Relaxed point defects in Sr3SiO5 (I4/mcm)

Each is one defect in a periodic cell, named by the atoms that it adds and removes. Nearby atoms may have rearranged, and its site needn't be the most stable one. Unless it was free, the lattice is the bulk crystal's, which may come from another functional.

N in place of one O atom (NO39Si8Sr24, charge -1), loosely relaxed in r2SCAN:
72
Lattice="-6.8675 -6.8675 0 6.8675 -6.8675 0 0 0 10.8158" pbc="T T T"
Sr -1.25 -11.571 0.013
Sr 1.257 -9.031 0.021
Sr 4.702 -8.157 0
Sr -2.164 -8.142 0.008
Sr 2.17 -5.598 0.01
Sr -1.293 -4.704 0.036
O -0.014 -6.857 0.285
O -0.009 -0.048 0.253
O 0.944 -11.139 1.615
O 2.728 -7.871 1.637
O -1.095 -9.577 1.693
O -4.153 -7.93 1.7
O -2.76 -5.751 1.716
O 4.18 -5.772 1.706
O 1.091 -4.112 1.694
O -1.112 -2.75 1.73
Sr -3.395 -10.301 2.65
Sr -0.013 -13.692 2.747
Si 0.005 -10.303 2.712
Sr 3.289 -10.248 2.694
Si -3.45 -6.847 2.702
Si 3.443 -6.846 2.688
Si -0.002 -3.44 2.708
Sr 0.045 -6.958 2.798
O -0.81 -11.405 3.654
N 0.854 -9.285 3.716
O -2.374 -7.564 3.701
O 4.491 -7.603 3.684
O -4.534 -6.144 3.703
O 2.384 -6.113 3.69
O -0.66 -4.541 3.714
O 0.699 -2.337 3.693
O -3.446 -10.276 5.143
O -3.36 -3.448 5.194
Sr 1.261 -11.519 5.377
Sr -1.236 -9.021 5.375
Sr -4.716 -8.119 5.404
Sr 2.16 -8.14 5.418
Sr -2.145 -5.597 5.4
Sr 4.711 -5.587 5.391
Sr 1.279 -4.707 5.413
Sr -1.263 -2.156 5.4
O -0.007 -13.724 5.702
O 0.012 -6.848 5.745
O -1.075 -10.995 7.094
O -2.695 -7.933 7.119
O 4.182 -7.929 7.143
O -4.149 -5.797 7.102
O 2.746 -5.773 7.113
O -1.054 -4.175 7.121
O 1.071 -2.709 7.124
O 1.103 -9.588 7.158
Sr -3.416 -10.286 8.028
Sr -3.415 -3.442 8.021
Si 0.002 -10.309 8.114
Si -3.436 -6.866 8.106
Si 3.44 -6.854 8.121
Si 0.007 -3.447 8.12
Sr -0.013 -6.868 8.206
Sr 6.851 -6.881 8.189
O 0.691 -11.416 9.092
O -0.717 -9.239 9.119
O -4.516 -7.597 9.088
O 2.344 -7.563 9.101
O -2.38 -6.14 9.121
O 4.505 -6.141 9.131
O 0.731 -4.514 9.119
O -0.725 -2.383 9.116
O -3.432 -10.296 10.508
O 3.404 -10.297 10.513
Sr -4.714 -5.603 10.796
Sr 1.276 -2.172 10.813

N in place of one O atom (NO39Si8Sr24, charge +1, atomic moments summing to 1.3 μB), relaxed in r2SCAN:
72
Lattice="-6.8675 -6.8675 0 6.8675 -6.8675 0 0 0 10.8158" pbc="T T T"
Sr 4.604 -8.2 0.048
Sr -4.602 -5.507 0.022
Sr 1.359 -2.253 0.002
Sr -1.348 -11.469 0.064
O 3.435 -10.291 0.296
O 3.426 -3.439 0.306
O 0.732 -11.369 1.699
O -0.743 -9.245 1.7
O -4.547 -7.551 1.667
O 2.354 -7.607 1.703
O -2.398 -6.109 1.695
O 4.488 -6.145 1.711
O 0.742 -4.49 1.697
O -0.684 -2.328 1.673
Sr -0.018 -13.713 2.72
Si -0.001 -10.302 2.702
Si -3.463 -6.86 2.684
Sr -0.01 -6.86 2.657
Si 3.42 -6.876 2.707
Si 0.01 -3.413 2.686
Sr 3.417 -10.308 2.822
Sr 3.428 -3.447 2.826
O -1.059 -11.056 3.692
O 1.052 -9.559 3.705
O -2.716 -7.937 3.659
O 4.167 -7.944 3.692
O -4.196 -5.816 3.706
O 2.688 -5.817 3.712
O -1.07 -4.144 3.671
O 1.067 -2.684 3.696
O 0.004 -6.857 5.155
O 6.86 -6.87 5.199
Sr 1.27 -11.547 5.414
Sr -1.26 -9.03 5.404
Sr -4.677 -8.136 5.398
Sr 2.168 -8.125 5.422
Sr -2.167 -5.6 5.403
Sr 4.674 -5.593 5.405
Sr 1.261 -4.69 5.419
Sr -1.277 -2.192 5.395
O -3.43 -10.294 5.651
O 3.428 -10.305 5.653
O -0.75 -11.362 7.101
O 0.744 -9.253 7.147
O -2.356 -7.584 7.108
O 4.481 -7.622 7.09
O -4.501 -6.14 7.112
O -0.757 -4.48 7.137
O 0.743 -2.378 7.097
O 2.403 -6.09 7.165
Sr 0.001 -0.011 7.855
Sr 0.003 -6.858 8.031
Si -0.016 -10.321 8.125
Si -3.432 -6.871 8.111
Si 3.463 -6.88 8.129
Sr 3.44 -3.454 8.13
Sr -3.433 -3.432 8.131
Si -0.001 -3.413 8.119
O 1.029 -11.081 9.133
O -1.088 -9.586 9.116
O -4.141 -7.962 9.099
O 2.71 -7.944 9.116
O 4.257 -5.865 9.145
O -2.716 -5.792 9.113
O 1.064 -4.155 9.115
O -1.048 -2.648 9.121
O -0.004 -6.865 10.529
N -6.858 -6.857 10.556
Sr 1.227 -9.024 10.805
Sr -2.162 -8.1 10.805
Sr 2.159 -5.634 10.809
Sr -1.233 -4.7 10.804

N in place of one O atom (NO39Si8Sr24, atomic moments summing to 0.7 μB), relaxed in r2SCAN:
72
Lattice="-6.8675 -6.8675 0 6.8675 -6.8675 0 0 0 10.8158" pbc="T T T"
Sr 4.687 -8.141 0.009
O -0.005 -6.868 0.259
O -0.002 -0.032 0.26
O 0.977 -11.112 1.608
O -1.108 -9.599 1.658
O -4.167 -7.936 1.706
O -2.695 -5.799 1.693
O 4.173 -5.846 1.701
O 1.039 -4.172 1.702
O -1.105 -2.707 1.725
O 2.651 -7.954 1.758
Si -0.015 -10.318 2.629
Sr 3.417 -3.442 2.635
Sr 3.392 -10.33 2.689
Si -3.432 -6.86 2.69
Si 3.42 -6.878 2.723
Si -0.019 -3.431 2.705
Sr 6.861 -6.866 2.755
Sr -0.007 -6.829 2.757
O -0.744 -11.303 3.71
N 0.841 -9.261 3.666
O -2.369 -7.586 3.694
O 4.486 -7.605 3.721
O -4.502 -6.105 3.669
O 2.371 -6.1 3.701
O -0.731 -4.498 3.717
O 0.728 -2.355 3.679
O -3.444 -10.287 5.128
O -3.393 -3.444 5.197
Sr 1.279 -11.554 5.397
Sr -1.265 -9.017 5.391
Sr -4.699 -8.12 5.393
Sr -2.156 -5.608 5.42
Sr 4.699 -5.587 5.406
Sr 1.263 -4.695 5.419
Sr -1.258 -2.172 5.408
Sr 2.198 -8.1 5.457
O -0.003 -13.719 5.658
O 0.006 -6.859 5.707
O -1.082 -11.014 7.097
O 1.071 -9.57 7.112
O -2.686 -7.934 7.11
O 4.204 -7.931 7.141
O -4.176 -5.82 7.104
O 2.721 -5.801 7.11
O -1.052 -4.185 7.125
O 1.046 -2.671 7.116
Sr -3.44 -10.288 8.05
Sr -3.421 -3.444 8.035
Si -0.004 -10.307 8.097
Si -3.434 -6.876 8.102
Si 3.447 -6.864 8.117
Si 0.002 -3.435 8.116
Sr -0.005 -6.863 8.187
Sr -0.002 -0.025 8.162
O 0.719 -11.394 9.076
O -0.731 -9.243 9.102
O -4.49 -7.627 9.095
O 2.369 -7.591 9.106
O -2.379 -6.125 9.099
O 4.506 -6.13 9.113
O 0.76 -4.495 9.099
O -0.747 -2.392 9.124
O 3.415 -10.3 10.537
O 3.425 -3.444 10.545
Sr -1.263 -11.584 10.791
Sr 1.26 -9.041 10.793
Sr -2.174 -8.138 10.801
Sr -4.698 -5.616 10.777
Sr 2.164 -5.601 10.813
Sr -1.276 -4.689 10.812
Sr 1.265 -2.176 10.81

N in place of one O atom (NO39Si8Sr24, charge +3), loosely relaxed in r2SCAN:
72
Lattice="-6.8675 -6.8675 0 6.8675 -6.8675 0 0 0 10.8158" pbc="T T T"
Sr 4.719 -8.089 0.029
O -6.833 -6.875 0.163
O 0.011 -6.883 0.171
O -0.99 -9.562 1.648
O 1.013 -11.252 1.699
O -2.548 -5.911 1.693
O -0.919 -2.54 1.705
O 2.47 -7.885 1.829
O -4.27 -7.845 1.77
O 4.284 -5.999 1.763
O 0.939 -4.334 1.776
Sr -3.241 -3.544 2.386
Si 0.006 -10.388 2.589
Sr -6.774 -6.957 2.652
Si -3.362 -6.877 2.735
Sr -0.004 -6.715 2.66
Si -0.007 -3.41 2.739
Sr 3.388 -3.423 2.711
Si 3.401 -6.921 2.792
N 1.018 -9.178 3.537
O -2.329 -7.727 3.674
O -0.963 -4.298 3.743
O 0.869 -2.46 3.732
O -0.677 -11.125 3.845
O 4.333 -7.813 3.794
O -4.267 -6.012 3.797
O 2.472 -5.999 3.77
O 1.975 -9.829 4.139
O -3.407 -10.294 5.264
Sr -4.634 -8.146 5.434
Sr -2.072 -5.731 5.444
Sr 4.681 -5.589 5.417
Sr -1.145 -2.086 5.443
Sr 1.183 -11.751 5.526
Sr -1.27 -9.066 5.473
Sr 1.271 -4.624 5.451
Sr 2.119 -7.865 5.576
O 0.004 -0.027 5.607
O -0.003 -6.833 5.672
O -0.98 -11.131 7.13
O 1.114 -9.601 7.059
O 4.166 -7.994 7.116
O -2.632 -7.865 7.112
O 2.708 -5.846 7.141
O -4.087 -5.732 7.102
O -1.164 -4.097 7.079
O 0.986 -2.642 7.113
Sr -3.423 -10.298 8.075
Si 0.062 -10.324 8.099
Si 3.464 -6.911 8.132
Si -3.4 -6.826 8.111
Si -0.061 -3.423 8.099
Sr 0.003 -0.032 8.24
Sr 3.436 -10.29 8.291
Sr -0.01 -6.887 8.265
O 0.72 -4.509 9.042
O 0.856 -11.318 9.127
O -0.734 -9.27 9.063
O 2.424 -7.676 9.135
O -4.472 -7.614 9.061
O 4.518 -6.159 9.115
O -2.386 -6.076 9.146
O -0.795 -2.414 9.154
O 3.42 -3.46 10.631
Sr -1.26 -11.587 10.766
Sr 1.238 -9.049 10.804
Sr -2.173 -8.132 10.807
Sr -4.654 -5.673 10.801
Sr 2.183 -5.625 10.808
Sr -1.186 -4.704 10.785
O -3.403 -3.432 10.751
Sr 1.27 -2.193 10.796

N in place of one O atom (NO39Si8Sr24, charge +2, atomic moments summing to 0.7 μB), loosely relaxed in r2SCAN:
72
Lattice="-6.8675 -6.8675 0 6.8675 -6.8675 0 0 0 10.8158" pbc="T T T"
Sr 1.262 -9.038 0.03
Sr -2.164 -8.152 0.031
Sr 4.724 -8.087 0.015
Sr 2.187 -5.621 0.006
Sr 1.266 -2.182 0.004
O -6.839 -6.87 0.204
O 0.02 -6.894 0.247
O 1.036 -11.149 1.66
O -1.065 -9.611 1.733
O 2.698 -7.914 1.717
O -2.615 -5.873 1.691
O -0.95 -2.584 1.673
O -4.211 -7.903 1.772
O 4.253 -5.842 1.76
O 0.965 -4.303 1.8
Sr -3.292 -3.492 2.367
Si 0.002 -10.405 2.645
Sr -6.812 -6.898 2.7
Si -3.379 -6.873 2.738
Si 3.46 -6.893 2.74
Sr 0.009 -6.732 2.71
Sr 3.404 -3.461 2.655
Si -0.026 -3.399 2.737
N 0.884 -9.193 3.63
O -2.296 -7.637 3.697
O 2.415 -6.097 3.724
O -0.956 -4.31 3.747
O 0.802 -2.411 3.736
O -0.648 -11.337 3.793
O 4.487 -7.672 3.753
O -4.357 -6.075 3.786
O 1.987 -9.843 4.139
O -3.4 -10.302 5.179
Sr -1.256 -9.062 5.433
Sr -4.644 -8.158 5.427
Sr 4.701 -5.598 5.416
Sr 1.29 -4.636 5.421
Sr -1.151 -2.068 5.446
Sr 1.188 -11.737 5.54
Sr 2.089 -7.891 5.534
Sr -2.071 -5.715 5.45
O -0.011 -6.8 5.72
O 0.021 -0.048 5.727
O -1.015 -11.064 7.12
O 1.106 -9.577 7.091
O 4.126 -8.009 7.106
O -2.646 -7.898 7.105
O 2.715 -5.834 7.119
O -4.04 -5.72 7.111
O -1.184 -4.072 7.08
O 1.03 -2.712 7.108
Sr -3.421 -10.302 8.067
Si 0.047 -10.311 8.109
Si 3.449 -6.905 8.117
Si -3.385 -6.842 8.114
Si -0.053 -3.442 8.095
Sr 3.426 -10.282 8.271
Sr -0.001 -6.911 8.262
Sr 0.013 -0.032 8.26
O 0.83 -11.359 9.089
O -0.718 -9.276 9.117
O -4.481 -7.602 9.057
O 2.401 -7.645 9.13
O 4.524 -6.161 9.087
O 0.684 -4.547 9.05
O -0.754 -2.396 9.136
O -2.347 -6.133 9.154
O 3.41 -3.453 10.581
O -3.399 -3.446 10.691
Sr -1.256 -11.577 10.778
Sr -4.672 -5.664 10.805
Sr -1.2 -4.715 10.801

One interstitial H atom (HO40Si8Sr24, net moment 1 μB), relaxed in r2SCAN with the lattice free:
73
Lattice="7.0222 7.0092 -0.0114 6.9972 -6.984 -0.0157 -21.0062 -0.0417 -10.7407" pbc="T T T"
O -10.478 -3.51 -10.466
O -10.451 3.465 -10.491
O -14.672 -2.459 -9.085
O -7.676 -2.412 -9.06
O -4.57 -0.743 -9.051
O -11.571 -0.632 -9.081
O -9.27 0.548 -9.142
O -16.424 0.645 -9.125
O -6.291 2.342 -9.092
O -13.336 2.359 -9.125
Sr -14.033 -0.056 -8.424
Sr -6.96 -0.048 -8.211
Si -6.983 -3.543 -8.097
Si -10.435 0.033 -8.094
Si -3.461 -0.003 -8.099
Si -6.944 3.461 -8.092
Sr -10.453 -3.497 -7.993
Sr -10.407 3.573 -8.026
O -10.889 1.32 -7.207
O -8.088 -4.228 -7.096
O -5.86 -2.865 -7.114
O -2.741 -1.074 -7.089
O -4.137 1.119 -7.121
O -8.041 2.809 -7.069
O -5.807 4.132 -7.129
O -9.833 -1.086 -7.047
H 0.553 0.076 -6.132
O -6.956 -0.038 -5.729
Sr -5.553 -4.807 -5.442
Sr -8.278 -2.202 -5.391
Sr -4.802 -1.335 -5.403
O -0.175 -0.097 -5.385
Sr -9.13 1.271 -5.41
Sr -2.208 1.344 -5.363
Sr -5.666 2.14 -5.421
Sr -4.725 5.549 -5.351
Sr -1.36 -2.273 -5.34
O -3.442 3.472 -5.062
O -3.485 -3.498 -5.039
O 2.425 0.63 -3.756
O -0.638 -4.646 -3.71
O 0.719 -2.434 -3.696
O -2.41 -0.742 -3.666
O 4.677 -0.677 -3.698
O -4.587 0.671 -3.713
O -0.595 2.393 -3.737
O 0.729 4.635 -3.683
Sr 0.039 -0.01 -2.819
Sr 7.064 0.003 -2.813
Si 0.032 -3.538 -2.711
Si -3.496 -0.01 -2.698
Si 3.536 -0.002 -2.736
Si 0.053 3.493 -2.72
Sr 3.521 -3.51 -2.592
Sr 3.518 3.528 -2.594
O 4.208 -5.874 -1.754
O 1.132 -4.212 -1.708
O 5.921 -2.844 -1.742
O 2.864 -1.114 -1.736
O 4.18 1.132 -1.749
O 1.165 2.822 -1.721
O 5.931 4.149 -1.741
O 2.818 5.934 -1.69
O 0.059 -0.028 -0.345
O 7.015 -0.009 -0.314
Sr 4.844 -1.347 -0.076
Sr 11.879 -1.307 -0.057
Sr 5.684 2.191 -0.059
Sr 5.72 -4.843 -0.036
Sr 8.382 -2.176 -0.023
Sr 2.214 1.308 -0.014
Sr 9.24 1.345 -0.024
Sr 8.361 4.82 -0.032

One interstitial Ru atom (O40RuSi8Sr24, charge +2, atomic moments summing to 1.9 μB), loosely relaxed in r2SCAN:
73
Lattice="-6.8675 -6.8675 0 6.8675 -6.8675 0 0 0 10.8158" pbc="T T T"
Sr 1.274 -9.044 0.09
Sr -1.361 -4.677 0.086
O -0.322 -6.994 0.582
O -4.554 -7.591 1.509
O -0.874 -2.612 1.628
O 0.912 -11.225 1.661
O 2.618 -7.655 1.75
O 4.425 -5.821 1.686
O -1.041 -9.594 1.756
O 1.142 -4.247 1.789
Ru -1.498 -7.631 1.927
O -2.661 -5.788 2.056
Sr 6.843 -6.864 2.606
Si 0.046 -10.377 2.741
Sr 3.455 -10.173 2.693
Si -3.759 -6.852 2.694
Si 3.633 -6.799 2.709
Si 0.107 -3.349 2.704
Sr 3.449 -3.52 2.814
Sr 0.634 -6.5 3.05
O -2.775 -7.945 3.512
O 0.955 -9.351 3.608
O 4.573 -7.768 3.607
O -0.683 -4.333 3.734
O 0.908 -2.318 3.676
O -0.791 -11.28 3.803
O -4.653 -6.149 3.811
O 2.815 -5.909 3.823
Sr -2.178 -5.574 5.227
O -3.395 -3.437 5.172
O -3.419 -10.274 5.346
Sr -1.238 -9.041 5.373
Sr 2.271 -8.176 5.4
O 0.052 -6.856 5.419
Sr -1.222 -2.195 5.439
Sr 1.237 -11.554 5.457
Sr -4.748 -8.099 5.525
Sr 4.751 -5.639 5.498
Sr 1.294 -4.608 5.491
O -0.032 -0.031 5.771
O 1.018 -9.436 7.041
O -4.088 -5.795 6.953
O 2.556 -5.91 7.116
O -1.021 -4.341 7.055
O -1.04 -10.997 7.16
O 4.125 -7.973 7.171
O -2.489 -7.845 7.199
O 1.033 -2.791 7.238
Sr -0.002 -6.877 7.948
Sr 3.422 -3.547 7.917
Si -3.414 -6.78 8.034
Si 0.071 -10.25 8.089
Si 3.344 -6.914 8.137
Si -0.074 -3.58 8.148
Sr -3.403 -3.486 8.077
Sr 6.796 -6.899 8.222
O -4.512 -7.596 8.938
O 0.904 -11.322 8.985
O 4.387 -6.087 9.079
O -2.507 -5.976 9.141
O -0.908 -2.546 9.096
O -0.596 -9.231 9.172
O 2.303 -7.621 9.184
O 0.599 -4.648 9.193
Sr -2.433 -8.297 10.289
O 3.365 -3.484 10.457
Sr -1.227 -11.559 10.722
Sr -4.728 -5.607 10.729
Sr 1.169 -2.18 10.717
O 3.4 -10.275 10.781
Sr 4.673 -8.117 10.781
O 6.798 -6.871 10.811
Sr 2.23 -5.561 10.786

One interstitial Ru atom (O40RuSi8Sr24, charge +4, atomic moments summing to 1.8 μB), relaxed in r2SCAN:
73
Lattice="-6.8675 -6.8675 0 6.8675 -6.8675 0 0 0 10.8158" pbc="T T T"
Sr -1.312 -11.658 0.034
Sr -2.277 -8.623 0.112
Sr 4.655 -7.994 0.057
Sr -0.83 -4.035 0.14
O 6.752 -6.96 0.296
Sr -5.05 -5.69 0.374
O -2.554 -6.026 1.521
O 2.429 -7.872 1.628
O 1.181 -10.817 1.732
O -4.197 -8.045 1.724
O 4.111 -5.917 1.677
O 1 -4.09 1.673
O -0.917 -9.399 1.752
O -1.111 -2.536 1.955
Si -3.419 -6.938 2.643
Si 3.25 -6.895 2.668
Si 0.041 -10.26 2.751
Sr 3.319 -3.543 2.8
Si -0.011 -3.437 2.798
Sr 6.715 -7.006 2.881
Sr -3.449 -3.457 2.899
Sr -0.09 -6.944 2.954
O -4.471 -5.989 3.447
O -0.802 -11.399 3.551
O 2.257 -6.04 3.632
O 4.203 -7.731 3.695
O -0.82 -4.559 3.655
O -2.448 -7.618 3.757
O 0.805 -2.522 3.846
O 0.741 -9.32 3.876
O -3.443 -3.51 5.324
O 3.396 -3.534 5.266
Sr -1.327 -2.145 5.34
Sr 1.197 -11.592 5.356
Sr -4.725 -8.151 5.414
Sr 2.159 -8.142 5.441
Sr 4.641 -5.657 5.361
Sr 1.22 -4.727 5.429
Sr -1.314 -9.111 5.463
O 6.789 -6.895 5.462
Sr -2.123 -5.605 5.459
O -0.047 -6.917 5.583
O -0.705 -3.922 6.898
O -4.464 -6.073 7.026
O -0.957 -11.184 7.132
O -2.849 -8.17 7.142
O 4.248 -7.905 7.112
O 1.076 -9.566 7.186
O 2.534 -5.983 7.191
O 1.217 -2.201 7.647
Si -3.421 -6.902 7.911
Sr -3.377 -3.431 7.877
Sr 0.182 -6.928 8.012
Sr 6.775 -6.778 7.992
Sr 3.457 -3.63 7.979
Si 3.441 -6.951 8.149
Si 0.023 -10.35 8.156
O -2.123 -5.903 8.22
Si 0.07 -3.252 8.152
O -0.781 -9.275 9.104
O 4.438 -6.101 9.121
O 0.79 -4.365 9.122
O 2.501 -7.794 9.211
O -0.94 -2.418 9.165
O 0.749 -11.339 9.251
O -3.918 -7.138 9.487
Ru -2.296 -6.022 10.204
O -3.182 -4.368 10.261
O 3.366 -3.595 10.527
O -0.561 -6.588 10.555
Sr 1.407 -2.042 10.634
Sr 1.149 -9.091 10.773
Sr 2.154 -5.594 10.783

One interstitial Ru atom (O40RuSi8Sr24), loosely relaxed in r2SCAN:
73
Lattice="-6.8675 -6.8675 0 6.8675 -6.8675 0 0 0 10.8158" pbc="T T T"
O 6.796 -6.898 0.016
Sr 1.214 -8.985 0.088
Sr -1.343 -4.816 0.185
O -0.159 -6.945 0.453
O -4.619 -7.589 1.535
O -0.924 -2.682 1.644
O 0.921 -11.229 1.659
O -0.997 -9.576 1.655
O 2.692 -7.696 1.739
O 4.424 -5.798 1.697
O 1.193 -4.172 1.791
Ru -1.56 -7.534 2.051
O -2.768 -5.652 2.131
Sr -0.01 -13.713 2.589
Sr 3.383 -10.179 2.647
Si 0.028 -10.338 2.691
Si -3.741 -6.878 2.705
Si 3.645 -6.788 2.715
Si 0.109 -3.355 2.717
Sr -3.358 -10.283 2.765
Sr 0.602 -6.596 2.949
O 0.973 -9.348 3.578
O 4.606 -7.722 3.631
O -2.91 -7.914 3.73
O 0.825 -2.263 3.685
O -0.821 -11.204 3.783
O -4.738 -6.161 3.779
O 2.794 -5.929 3.819
O -0.603 -4.379 3.76
O -3.382 -3.454 5.112
Sr -2.168 -5.609 5.161
O -3.44 -10.281 5.327
Sr -1.26 -8.996 5.301
Sr 1.239 -11.571 5.434
Sr 2.256 -8.184 5.409
Sr -1.227 -2.196 5.433
Sr -4.756 -8.094 5.495
O 0.091 -6.878 5.51
Sr 4.739 -5.602 5.48
Sr 1.315 -4.654 5.475
O 6.812 -6.879 5.799
O -4.081 -5.82 6.974
O -1.053 -10.95 7.096
O 1.12 -9.54 7.065
O 2.646 -5.847 7.126
O -1.048 -4.333 7.071
O 4.086 -8.006 7.159
O -2.495 -7.868 7.185
O 1.023 -2.799 7.196
Sr -3.42 -10.31 7.921
Sr -0.044 -6.871 8.037
Si 0.073 -10.286 8.066
Si 3.365 -6.908 8.132
Si -3.401 -6.819 8.051
Si -0.079 -3.561 8.138
Sr -3.396 -3.521 8.099
Sr -0.054 -0.068 8.236
O 0.813 -11.414 8.981
O -4.495 -7.632 8.96
O -0.588 -9.245 9.126
O 4.447 -6.162 9.092
O -0.879 -2.485 9.062
O 2.28 -7.576 9.157
O -2.491 -6.015 9.15
O 0.596 -4.608 9.195
O 3.378 -3.498 10.441
Sr -2.32 -8.282 10.466
Sr -1.235 -11.568 10.716
O 3.382 -10.284 10.681
Sr 1.195 -2.206 10.728
Sr 4.674 -8.16 10.79
Sr -4.728 -5.61 10.751
Sr 2.194 -5.582 10.802

One interstitial Ru atom (O40RuSi8Sr24, charge -2), loosely relaxed in r2SCAN:
73
Lattice="-6.8675 -6.8675 0 6.8675 -6.8675 0 0 0 10.8158" pbc="T T T"
Sr -1.271 -11.62 0.002
Sr 1.324 -2.123 0.019
Sr 1.234 -9.036 0.095
Sr -2.236 -8.351 0.101
Sr 4.709 -8.009 0.077
O -0.087 -7.044 0.243
O 3.425 -10.103 0.342
Sr -1.307 -4.33 0.338
O 3.336 -3.605 0.319
O -0.864 -9.675 1.642
O -4.311 -7.478 1.582
O 2.49 -7.467 1.606
O 0.74 -4.495 1.808
O -0.612 -2.252 1.794
O 1.028 -11.401 1.888
O 4.693 -6.127 1.924
O -2.387 -5.71 2.185
Si 0.076 -10.394 2.743
Si 3.489 -6.873 2.738
Sr -6.676 -6.841 2.691
Sr -0.022 -6.841 2.663
Sr -3.301 -10.427 2.757
Si -3.389 -6.837 2.763
Si 0.12 -3.342 2.773
Sr 3.365 -10.349 2.858
O -2.531 -8.012 3.501
O 0.991 -9.324 3.565
O 1.316 -2.644 3.606
O 4.055 -8.042 3.725
O 2.725 -5.843 3.751
O -0.833 -11.141 3.871
O -4.312 -6.12 3.907
O -0.901 -3.986 3.866
O 6.749 -6.982 5.126
O 0.006 -6.828 5.192
Sr -1.275 -9.043 5.329
Sr -4.66 -8.188 5.404
Sr 2.132 -8.132 5.381
Sr -2.181 -5.552 5.444
Sr 1.276 -4.633 5.384
Sr 1.213 -11.709 5.53
Sr 4.705 -5.654 5.455
Sr -1.314 -2.166 5.474
O -3.346 -10.355 5.635
O 3.328 -10.331 5.605
O -2.526 -7.652 6.852
O 0.639 -9.401 7.016
O -4.74 -6.445 7.039
O -0.727 -4.429 7.033
O 2.44 -5.95 7.103
O 0.758 -2.425 7.064
O -0.7 -11.603 7.236
O 4.319 -7.691 7.159
Sr 0.02 -6.978 7.76
Si -3.447 -6.92 8.039
Si -0.05 -10.401 8.126
Sr 3.378 -10.041 8.146
Si 3.337 -6.826 8.138
Si -0.022 -3.441 8.123
Sr 0.017 -0.178 8.096
Sr 3.374 -3.429 8.151
O -3.171 -5.391 8.561
O -1.197 -9.719 9.048
O 2.398 -7.808 9.046
O -4.199 -7.974 9.087
O 1.116 -4.029 9.121
O -1.036 -2.553 9.072
O 1.079 -10.911 9.177
O 4.137 -5.92 9.218
Ru -1.566 -6.191 9.612
O -6.82 -6.828 10.589
Sr 1.921 -5.624 10.744
Sr -4.537 -5.547 10.704

One interstitial Ru atom (O40RuSi8Sr24, charge -1, atomic moments summing to 1 μB), loosely relaxed in r2SCAN:
73
Lattice="-6.8675 -6.8675 0 6.8675 -6.8675 0 0 0 10.8158" pbc="T T T"
Sr -1.295 -4.664 0.003
O 6.812 -6.87 0.128
O 0.043 -6.808 0.125
O -0.723 -9.706 1.375
O -4.448 -7.635 1.648
O 4.162 -5.872 1.622
O 1.16 -11.173 1.71
O 0.962 -4.221 1.671
O -1.067 -2.634 1.706
O 2.595 -7.903 1.769
O -2.716 -5.656 1.79
Sr 0.255 -6.592 2.628
Si 0.085 -10.391 2.698
Sr 3.354 -10.296 2.73
Ru -1.695 -8.565 2.679
Si 3.474 -6.887 2.692
Sr -6.801 -6.849 2.652
Si -3.547 -6.743 2.691
Si -0.026 -3.391 2.694
Sr 3.222 -3.681 2.767
O -0.747 -11.499 3.582
O 0.821 -2.373 3.642
O 4.528 -7.65 3.658
O -4.608 -5.965 3.68
O 2.512 -6.048 3.73
O -0.728 -4.422 3.74
O 1.021 -9.541 3.758
O -2.72 -7.452 3.972
O -3.365 -3.411 5.248
O 3.405 -3.459 5.26
Sr 1.24 -11.553 5.42
Sr -1.24 -9.009 5.411
Sr -4.705 -8.083 5.411
Sr 2.179 -8.143 5.396
Sr -2.154 -5.56 5.431
Sr 4.727 -5.617 5.396
Sr -1.23 -2.154 5.403
Sr 1.247 -4.687 5.488
O 0.044 -6.85 5.67
O -0.01 -0.013 5.703
O -1.019 -11.058 7.088
O 1.092 -9.541 7.115
O -2.673 -7.896 7.134
O 4.173 -7.903 7.068
O -4.183 -5.791 7.115
O 2.677 -5.785 7.133
O -1.031 -4.167 7.116
O 1.062 -2.657 7.129
Sr -3.403 -10.256 7.984
Sr 3.446 -10.281 8
Si 0.014 -10.282 8.087
Si 3.436 -6.865 8.082
Si -3.437 -6.843 8.11
Si -0.001 -3.4 8.116
Sr 0.008 -13.718 8.19
Sr -0.017 -6.859 8.208
O -0.757 -9.217 9.042
O 0.744 -11.331 9.101
O -4.499 -7.598 9.09
O 2.395 -7.619 9.085
O -2.398 -6.074 9.107
O 4.495 -6.123 9.071
O 0.733 -4.453 9.113
O -0.77 -2.347 9.09
O 3.446 -10.263 10.5
O 3.402 -3.425 10.516
Sr 2.191 -5.576 10.708
Sr -1.273 -11.592 10.763
Sr 1.273 -9.059 10.791
Sr -2.189 -8.133 10.778
Sr 4.666 -8.124 10.798
Sr -4.678 -5.585 10.788
Sr 1.257 -2.139 10.798
